Relaxed point defects in TeNi38O40 (Cm)

Each is one defect in a periodic cell, named by the atoms that it adds and removes. Nearby atoms may have rearranged, and its site needn't be the most stable one. Unless it was free, the lattice is the bulk crystal's, which may come from another functional.

One Ni vacancy (Ni37O40Te, net moment 2 μB), relaxed in r2SCAN+U:
78
Lattice="-4.916 -7.4296 -0.0036 0 14.8592 0 1.7793 0 -10.1498" pbc="T T T"
Ni -3.132 4.393 -10.122
Te -3.088 7.402 -10.145
O 0.497 -1.353 -9.661
O 0.53 1.355 -9.573
O 0.447 4.454 -9.538
O 0.43 10.413 -9.535
O 0.48 7.419 -9.391
Ni -0.928 2.992 -8.879
Ni -0.807 8.927 -8.877
Ni -0.908 -2.998 -8.833
Ni -0.962 -0.012 -8.832
Ni -0.84 5.914 -8.845
O -2.245 7.489 -8.425
O -2.265 -4.487 -8.284
O -2.227 -1.512 -8.272
O -2.249 1.512 -8.288
O -2.164 4.409 -8.313
Ni -3.575 -2.97 -7.607
Ni -3.576 0.007 -7.596
Ni -3.58 3.046 -7.615
Ni 1.306 1.486 -7.539
O -0.103 0.112 -6.987
O 0.005 2.988 -7.007
O -0.018 5.944 -6.969
O -0.029 8.895 -6.974
O -0.097 11.798 -6.975
Ni -1.287 -1.488 -6.388
Ni -1.375 1.518 -6.358
Ni -1.402 4.501 -6.366
Ni -1.358 7.392 -6.28
Ni -1.356 10.383 -6.334
O -2.701 -2.966 -5.719
O -2.703 -0.002 -5.723
O -2.703 2.988 -5.724
O -2.682 8.908 -5.729
O -2.61 5.949 -5.6
Ni 0.901 11.93 -5.161
Ni 0.895 14.824 -5.163
Ni 0.885 2.977 -5.091
Ni 0.884 5.939 -5.077
Ni 0.875 8.932 -5.084
O -0.474 -1.482 -4.454
O -0.43 4.441 -4.454
O -0.476 1.498 -4.444
O -0.431 7.447 -4.434
O -0.445 10.412 -4.447
Ni -1.821 0.005 -3.899
Ni -1.777 -2.975 -3.839
Ni -1.787 2.99 -3.836
Ni -1.787 5.979 -3.754
Ni -1.791 8.879 -3.759
O -3.22 7.44 -3.306
O -3.109 -4.461 -3.17
O -3.105 -1.466 -3.193
O -3.103 1.471 -3.193
O -3.116 4.459 -3.16
Ni -4.418 -5.938 -2.632
Ni -4.451 -2.985 -2.567
Ni -4.456 2.995 -2.572
Ni -4.411 5.936 -2.642
Ni 0.371 7.434 -2.521
O -0.892 2.935 -1.898
O -0.803 5.842 -1.929
O -0.814 9.022 -1.936
O -0.884 11.932 -1.906
O -0.805 0.014 -1.778
Ni -2.298 -1.515 -1.327
Ni -2.305 1.523 -1.326
Ni -2.169 4.477 -1.309
Ni -2.163 10.395 -1.309
O -3.525 -3.001 -0.624
O -3.557 0.008 -0.647
O -3.536 2.998 -0.645
O -3.712 5.984 -0.573
O -3.736 8.857 -0.59
Ni -4.908 -4.384 -0.014
Ni -0.048 5.988 -0.032
Ni -0.052 8.874 -0.033
